Relaxed surfaces of FeIrO4 (I41md)

Miller indices refer to the conventional cell with roughly a = 6.5 Å, c = 6.2 Å. A slab's termination, or an adsorbate's site, needn't be the most stable one. Unless it was free, the lattice is the bulk crystal's, which may come from another functional.

A (100) slab (16 Fe, 16 Ir and 64 O atoms), relaxed in r2SCAN:
96
Lattice="8.8361 0 0 -0.228 8.8138 0 0 0 26.365" pbc="T T F"
O -0.101 4.401 7.106
O 4.203 8.808 7.106
O 6.467 2.067 7.187
O 1.935 6.474 7.187
Fe 7.619 3.281 8.095
Fe 3.087 7.688 8.095
O 1.888 0.178 8.193
O 0.133 1.888 8.24
O 6.192 4.585 8.193
O 4.437 6.295 8.24
Ir 5.441 1.032 8.345
O 4.034 2.4 8.311
O 2.312 4.083 8.342
Ir 0.909 5.439 8.345
O 8.338 6.807 8.311
O 6.616 8.489 8.342
Ir 2.078 2.12 8.503
Ir 6.382 6.527 8.503
Fe 4.288 4.376 8.574
Fe 8.592 8.783 8.574
O 6.506 2.15 9.644
O 8.687 4.391 9.606
O 1.974 6.557 9.644
O 4.155 8.798 9.606
O 2.104 2.15 10.362
O 4.273 4.365 10.407
O 6.408 6.557 10.362
O 8.577 8.771 10.407
Fe 4.444 0.009 11.489
Ir 6.517 2.175 11.547
Fe -0.088 4.416 11.489
Ir 1.985 6.582 11.547
O 6.38 0.201 11.573
Ir 1.028 1.06 11.639
O 4.563 1.956 11.578
O 8.484 2.409 11.581
O 6.7 4.126 11.582
O 1.848 4.608 11.573
Ir 5.332 5.467 11.639
O 0.031 6.363 11.578
O 3.952 6.816 11.581
O 2.168 8.533 11.582
Fe 3.246 3.347 11.73
Fe 7.55 7.754 11.73
O 2.113 2.164 12.873
O 4.294 4.404 12.93
O 6.417 6.571 12.873
O 8.598 8.811 12.93
O 8.712 4.404 13.435
O 4.18 8.811 13.435
O 6.531 2.164 13.492
O 1.999 6.571 13.492
Fe 7.664 3.347 14.635
Fe 3.132 7.754 14.635
Ir 5.446 1.06 14.726
Ir 0.914 5.467 14.726
O 1.962 0.201 14.792
O 0.145 1.956 14.787
Ir 2.099 2.175 14.818
O 4.066 2.409 14.784
O 2.282 4.126 14.782
O 6.266 4.608 14.792
O 4.449 6.363 14.787
Ir 6.403 6.582 14.818
O 8.37 6.816 14.784
O 6.586 8.533 14.782
Fe 0.026 0.009 14.876
Fe 4.33 4.416 14.876
O 6.522 2.15 16.003
O 8.691 4.365 15.958
O 1.99 6.557 16.003
O 4.159 8.771 15.958
O 2.088 2.15 16.721
O 6.392 6.557 16.721
O 4.269 4.391 16.759
O 8.573 8.798 16.759
Fe 8.706 4.376 17.791
Fe 4.174 8.783 17.791
Ir 6.496 2.12 17.862
Ir 1.964 6.527 17.862
Ir 1.023 1.032 18.02
O 6.73 4.083 18.023
Ir 5.327 5.439 18.02
O 2.198 8.489 18.023
O 4.551 1.888 18.125
O 8.452 2.4 18.053
O 0.019 6.295 18.125
O 3.92 6.807 18.053
O 6.306 0.178 18.172
O 1.774 4.585 18.172
Fe 3.201 3.281 18.27
Fe 7.505 7.688 18.27
O 2.049 2.067 19.178
O 6.353 6.474 19.178
O 4.317 4.401 19.259
O -0.215 8.808 19.259

A (110) slab (12 Fe, 12 Ir and 48 O atoms), relaxed in r2SCAN:
72
Lattice="5.4416 0 0 1.5473 10.1458 0 0 0 27.3148" pbc="T T F"
O 3.024 1.432 7.04
O 4.739 4.158 7.027
O 1.077 6.505 7.04
O 2.792 9.231 7.027
Fe 4.349 2.548 8.025
Ir 6.118 4.997 8.009
Fe 2.402 7.621 8.025
Ir 4.171 10.07 8.009
O 4.368 0.667 8.848
O 0.695 3.18 8.79
O 2.421 5.739 8.848
O 4.189 8.253 8.79
O 3.33 3.242 9.398
O 1.383 8.315 9.398
O 1.623 0.649 9.452
O 5.118 5.722 9.452
Fe 1.72 2.575 10.294
Ir 3.454 5.008 10.284
Fe 5.215 7.647 10.294
Ir 6.949 10.081 10.284
O 5.536 1.717 11.144
O 1.821 4.319 11.136
O 3.589 6.79 11.144
O 5.315 9.392 11.136
O 2.819 1.763 11.654
O 4.565 4.241 11.669
O 6.313 6.835 11.654
O 2.617 9.314 11.669
Fe 2.712 0.033 12.535
Ir 4.429 2.476 12.53
Fe 6.207 5.106 12.535
Ir 2.482 7.549 12.53
O 4.313 0.709 13.383
O 0.615 3.217 13.382
O 2.366 5.781 13.383
O 4.109 8.29 13.382
O 1.613 0.694 13.888
O 3.328 3.227 13.919
O 5.108 5.767 13.888
O 1.381 8.3 13.919
Fe 5.439 0.003 14.776
Ir 1.711 2.469 14.772
Fe 3.492 5.076 14.776
Ir 5.205 7.542 14.772
O 5.545 1.75 15.637
O 1.833 4.218 15.641
O 3.598 6.823 15.637
O 5.328 9.291 15.641
O 2.826 1.69 16.154
O 4.547 4.299 16.187
O 6.321 6.763 16.154
O 2.6 9.372 16.187
Fe 4.41 2.565 17.006
Ir 6.181 4.981 17.038
Fe 2.463 7.638 17.006
Ir 4.234 10.054 17.038
O 4.365 0.607 17.839
O 2.417 5.68 17.839
O 0.589 3.225 17.92
O 4.083 8.298 17.92
O 1.643 0.65 18.476
O 3.375 3.13 18.505
O 5.138 5.723 18.476
O 1.428 8.203 18.505
Fe 1.66 2.548 19.256
Ir 3.41 5.029 19.313
Fe 5.154 7.621 19.256
Ir 6.904 10.102 19.313
O 0.339 1.437 20.328
O 2.093 4.141 20.267
O 3.834 6.509 20.328
O 5.588 9.214 20.267

A (301) slab (12 Fe, 12 Ir and 48 O atoms, net moment 1.6 μB), relaxed in r2SCAN with the first 27 atoms held:
72
Lattice="6.3535 0 0 -3.1768 9.7591 0 0 0 26.714" pbc="T T F"
O 0 8.865 11.15
Fe 0 2.493 11.359
O 3.177 5.745 11.574
O 1.247 0.939 11.876
Ir 3.177 0.948 11.886
O 5.106 0.939 11.876
O 0 5.93 12.204
Ir 3.177 9.245 12.377
O 3.177 2.794 12.563
Fe 0 7.856 12.836
O -1.919 7.814 12.857
O 1.919 7.814 12.857
O 0 3.037 13.145
Fe 3.177 6.424 13.354
O 0 9.676 13.569
Ir 0 4.879 13.881
O 1.93 4.87 13.871
O 4.424 4.87 13.871
O 0 0.102 14.199
Ir 3.177 3.417 14.372
O 0 6.725 14.558
Fe 0 2.028 14.831
O 1.919 1.986 14.852
O 4.434 1.986 14.852
O 3.177 6.968 15.14
Fe 3.177 0.596 15.349
O 0 3.848 15.564
O 0 0.96 7.197
O 1.865 2.638 7.894
O 4.489 2.638 7.894
Ir 0 2.676 8.014
O 3.177 7.678 8.208
Ir 3.177 1.356 8.403
O 0 4.491 8.638
Fe 3.177 9.544 8.609
O -1.266 9.581 8.657
O 1.266 9.581 8.657
O 3.177 4.977 9.226
Fe 0 8.294 9.416
O 0 1.664 9.628
O -1.225 6.749 9.799
O 1.225 6.749 9.799
Ir 3.177 6.748 9.837
O 3.177 1.986 10.202
Ir 0 5.279 10.332
O 3.177 8.592 10.55
Fe 3.177 3.958 10.778
O 1.272 3.87 10.877
O 5.082 3.87 10.877
O -1.251 8.811 15.851
O 1.251 8.811 15.851
Ir 3.177 8.8 15.866
O 3.177 4.022 16.204
Ir 0 7.403 16.456
O 0 0.909 16.61
Fe 3.177 5.874 16.863
O -1.235 5.949 17.02
O 1.235 5.949 17.02
O 3.177 1.194 17.151
Fe 0 4.5 17.279
O 3.177 7.754 17.563
O 1.212 3.071 18.008
Ir 3.177 3.053 17.996
O 5.142 3.071 18.008
O 0 8.178 18.176
Ir 0 1.557 18.419
O 3.177 4.795 18.614
Fe 3.177 0.193 18.718
Fe 3.177 8.711 19.061
O 1.325 0.213 19.22
O 5.028 0.213 19.22
O 3.177 2.033 19.529

A (310) slab (24 Fe, 24 Ir and 96 O atoms), relaxed in r2SCAN with the first 64 atoms held:
144
Lattice="10.4576 0 0 -3.6041 11.781 0 0 0 26.9625" pbc="T T F"
O 7.016 2.254 11.188
O 6.122 5.166 11.176
O 5.213 8.144 11.188
O 4.32 11.056 11.176
Fe 3.785 1.175 11.362
Ir 2.885 4.198 11.37
Fe 1.983 7.065 11.362
Ir 1.083 10.089 11.37
O 0.53 0.255 11.545
O -1.272 6.146 11.545
O -0.37 3.166 11.553
O -2.172 9.056 11.553
O 5.383 0.111 11.77
O 4.454 3.081 11.764
O 3.58 6.001 11.77
O 2.652 8.972 11.764
Fe 7.128 0.576 12.375
Ir 6.189 3.609 12.371
Fe 5.326 6.467 12.375
Ir 4.387 9.499 12.371
O 8.802 1.155 12.968
O 7.931 4.149 12.982
O 7 7.045 12.968
O 6.129 10.04 12.982
O 3.194 1.042 13.184
O 2.286 4.02 13.196
O 1.392 6.933 13.184
O 0.484 9.911 13.196
Ir 10.414 0.075 13.378
Fe 9.513 2.941 13.371
Ir 8.612 5.965 13.378
Fe 7.711 8.832 13.371
O 6.258 2.022 13.553
O 5.358 4.932 13.561
O 4.456 7.912 13.553
O 3.556 10.823 13.561
O 0.653 1.877 13.778
O -0.276 4.848 13.772
O -1.149 7.768 13.778
O -2.078 10.738 13.772
Fe 2.398 2.343 14.383
Ir 1.46 5.375 14.379
Fe 0.596 8.234 14.383
Ir -0.343 11.266 14.379
O 5.004 0.025 14.99
O 4.072 2.921 14.976
O 3.202 5.916 14.99
O 2.27 8.812 14.976
O 8.922 2.809 15.193
O 8.013 5.787 15.204
O 7.12 8.699 15.193
O 6.211 11.678 15.204
Ir 5.685 1.841 15.387
Fe 4.783 4.708 15.379
Ir 3.882 7.732 15.387
Fe 2.981 10.598 15.379
O 2.43 0.808 15.569
O 1.528 3.789 15.561
O 0.628 6.699 15.569
O -0.274 9.679 15.561
O 7.254 0.724 15.78
O 6.38 3.644 15.786
O 5.452 6.615 15.78
O 4.578 9.535 15.786
O 4.856 1.615 7.159
O 3.777 4.654 7.207
O 3.054 7.506 7.159
O 1.975 10.545 7.207
Fe 4.407 3.111 8.231
Fe 2.605 9.001 8.231
Ir 5.207 0.169 8.35
Ir 3.405 6.059 8.35
O 6.158 3.707 8.699
O 4.356 9.598 8.699
O 6.96 0.693 8.851
O 5.158 6.583 8.851
O 1.252 0.566 9.245
O 0.445 3.386 9.198
O -0.55 6.457 9.245
O -1.357 9.277 9.198
Ir 7.585 2.507 9.404
Ir 5.783 8.397 9.404
O 4.323 1.435 9.536
Fe 6.778 5.361 9.481
O 2.521 7.325 9.536
Fe 4.976 11.252 9.481
O 8.386 4.288 9.568
O 3.467 4.374 9.553
O 6.584 10.179 9.568
O 1.665 10.265 9.553
O 9.17 1.319 9.654
O 7.368 7.209 9.654
Fe -0.308 4.791 10.133
Fe -2.11 10.682 10.133
Ir 0.463 1.863 10.365
Ir -1.339 7.753 10.365
O 1.288 5.284 10.928
O -0.514 11.175 10.928
O 2.215 2.381 11.01
O 0.412 8.271 11.01
Fe 8.152 4.14 16.343
Fe 6.349 10.031 16.343
Ir 8.984 1.264 16.41
Ir 7.182 7.155 16.41
O 0.258 1.804 17.114
O -1.544 7.694 17.114
O 5.071 1.677 17.173
O 4.191 4.555 17.178
O -0.67 4.77 17.201
O 3.269 7.567 17.173
O 2.389 10.445 17.178
O -2.472 10.661 17.201
Fe 1.898 0.632 17.312
Ir 0.969 3.654 17.346
Fe 0.096 6.523 17.312
Ir -0.833 9.544 17.346
O 8.189 2.61 17.601
O 7.175 5.554 17.581
O 6.387 8.5 17.601
O 5.372 11.444 17.581
O 2.464 2.466 17.839
O 0.662 8.356 17.839
O 1.57 5.421 17.995
O -0.232 11.312 17.995
Ir 4.253 3.023 18.371
Ir 2.451 8.913 18.371
Fe 5.076 0.016 18.725
Fe 3.274 5.907 18.725
O 5.985 3.543 19.032
O 4.183 9.433 19.032
O 6.799 0.607 19.155
O 4.997 6.497 19.155
Fe 7.653 2.409 19.354
Ir 6.701 5.382 19.391
Fe 5.851 8.3 19.354
Ir 4.899 11.273 19.391
O 4.29 1.513 19.506
O 2.488 7.403 19.506
O 3.457 4.297 19.558
O 1.655 10.188 19.558
O 8.969 1.185 20.02
O 7.167 7.075 20.02
O 7.979 4.257 20.127
O 6.177 10.147 20.127
